Relaxed crystal structures

RuO4 (C2/c), relaxed in r2SCAN:
{"group": "C2/c", "cell": {"a": 9.349, "b": 4.42, "c": 8.464, "beta": 116.54}, "sites": [["Ru", "4e", 0, 0.2541, 0.25], ["O", "8f", 0.1169, 0.034, 0.1937], ["O", "8f", 0.1153, 0.4744, 0.4224]]}

RuO4 (C2/c), relaxed in r2SCAN+U:
{"group": "C2/c", "cell": {"a": 9.348, "b": 4.417, "c": 8.46, "beta": 116.55}, "sites": [["Ru", "4e", 0, 0.2542, 0.25], ["O", "8f", 0.1169, 0.0338, 0.1936], ["O", "8f", 0.1154, 0.4747, 0.4226]]}

SrRuH8 (I4mm), relaxed in r2SCAN:
{"group": "I4mm", "cell": {"a": 4.977, "c": 7.646}, "sites": [["Sr", "2a", 0, 0, 0.597], ["Ru", "2a", 0, 0, 0.028], ["H", "8d", 0.2704, 0, 0.1486], ["H", "8c", 0.1916, 0.1916, 0.9076]]}

SrRuH8 (I-4m2), relaxed in r2SCAN:
{"group": "I-4m2", "cell": {"a": 4.991, "c": 7.397}, "sites": [["Sr", "2a", 0, 0, 0], ["Ru", "2b", 0, 0, 0.5], ["H", "8i", 0.2026, 0, 0.3281], ["H", "8i", 0.3137, 0, 0.5637]]}

SrRuH8 (I41/acd), relaxed in r2SCAN:
{"group": "I4_1/acd", "origin": 2, "cell": {"a": 7.072, "c": 14.803}, "sites": [["Sr", "8b", 0, 0.25, 0.125], ["Ru", "8a", 0, 0.25, 0.375], ["H", "32g", 0.1569, 0.4054, 0.4071], ["H", "32g", 0.1013, 0.35, 0.289]]}

Sr5Ru3H16 (R3m), relaxed in r2SCAN:
{"group": "R3m", "cell": {"a": 10.678, "c": 26.249}, "sites": [["Sr", "3a", 0, 0, 0.875], ["Sr", "3a", 0, 0, 0.3757], ["Sr", "3a", 0, 0, 0.6277], ["Sr", "9b", 0.8351, 0.1649, 0.0482], ["Sr", "9b", 0.1704, 0.8296, 0.9606], ["Sr", "9b", 0.5005, 0.4995, 0.1265], ["Sr", "9b", 0.4882, 0.5118, 0.8729], ["Ru", "3a", 0, 0, 0.0021], ["Ru", "9b", 0.168, 0.832, 0.0837], ["Ru", "9b", 0.836, 0.164, 0.9199], ["Ru", "3a", 0, 0, 0.2564], ["Ru", "3a", 0, 0, 0.7525], ["H", "9b", 0.0788, 0.9212, 0.0418], ["H", "9b", 0.9201, 0.0799, 0.9625], ["H", "9b", 0.2419, 0.7581, 0.119], ["H", "9b", 0.7629, 0.2371, 0.8832], ["H", "18c", 0.019, 0.7533, 0.1221], ["H", "18c", 0.3194, 0.9119, 0.0458], ["H", "18c", 0.9867, 0.2413, 0.8816], ["H", "18c", 0.6843, 0.09, 0.9571], ["H", "9b", 0.0772, 0.9228, 0.2927], ["H", "9b", 0.9248, 0.0752, 0.2186], ["H", "9b", 0.0757, 0.9243, 0.7904], ["H", "9b", 0.9246, 0.0754, 0.7147]]}

Sr5Ru3H16 (Imm2), relaxed in r2SCAN:
{"group": "Imm2", "cell": {"a": 10.552, "b": 10.838, "c": 15.367}, "sites": [["Sr", "2a", 0, 0, 0], ["Sr", "2a", 0, 0, 0.2473], ["Sr", "2a", 0, 0, 0.4971], ["Sr", "2a", 0, 0, 0.7459], ["Sr", "2b", 0, 0.5, 0.0256], ["Sr", "2b", 0, 0.5, 0.2616], ["Sr", "2b", 0, 0.5, 0.5166], ["Sr", "8e", 0.2348, 0.2546, 0.7468], ["Sr", "8e", 0.2497, 0.247, 0.9994], ["Ru", "2b", 0, 0.5, 0.834], ["Ru", "4c", 0.2475, 0, 0.8764], ["Ru", "4c", 0.2684, 0, 0.3736], ["Ru", "4d", 0, 0.2363, 0.6155], ["Ru", "4d", 0, 0.2462, 0.1305], ["H", "4c", 0.244, 0, 0.4824], ["H", "4c", 0.248, 0, 0.9884], ["H", "4c", 0.2487, 0, 0.7648], ["H", "4c", 0.325, 0, 0.266], ["H", "4d", 0, 0.2343, 0.7266], ["H", "4d", 0, 0.242, 0.5033], ["H", "4d", 0, 0.2442, 0.242], ["H", "4d", 0, 0.2498, 0.0186], ["H", "8e", 0.1052, 0.3893, 0.8801], ["H", "8e", 0.1154, 0.1344, 0.1282], ["H", "8e", 0.1145, 0.3482, 0.6171], ["H", "8e", 0.1156, 0.3576, 0.1331], ["H", "8e", 0.1174, 0.1267, 0.6172], ["H", "8e", 0.1333, 0.1136, 0.8752], ["H", "8e", 0.1391, 0.3869, 0.3774], ["H", "8e", 0.1484, 0.1028, 0.3683]]}
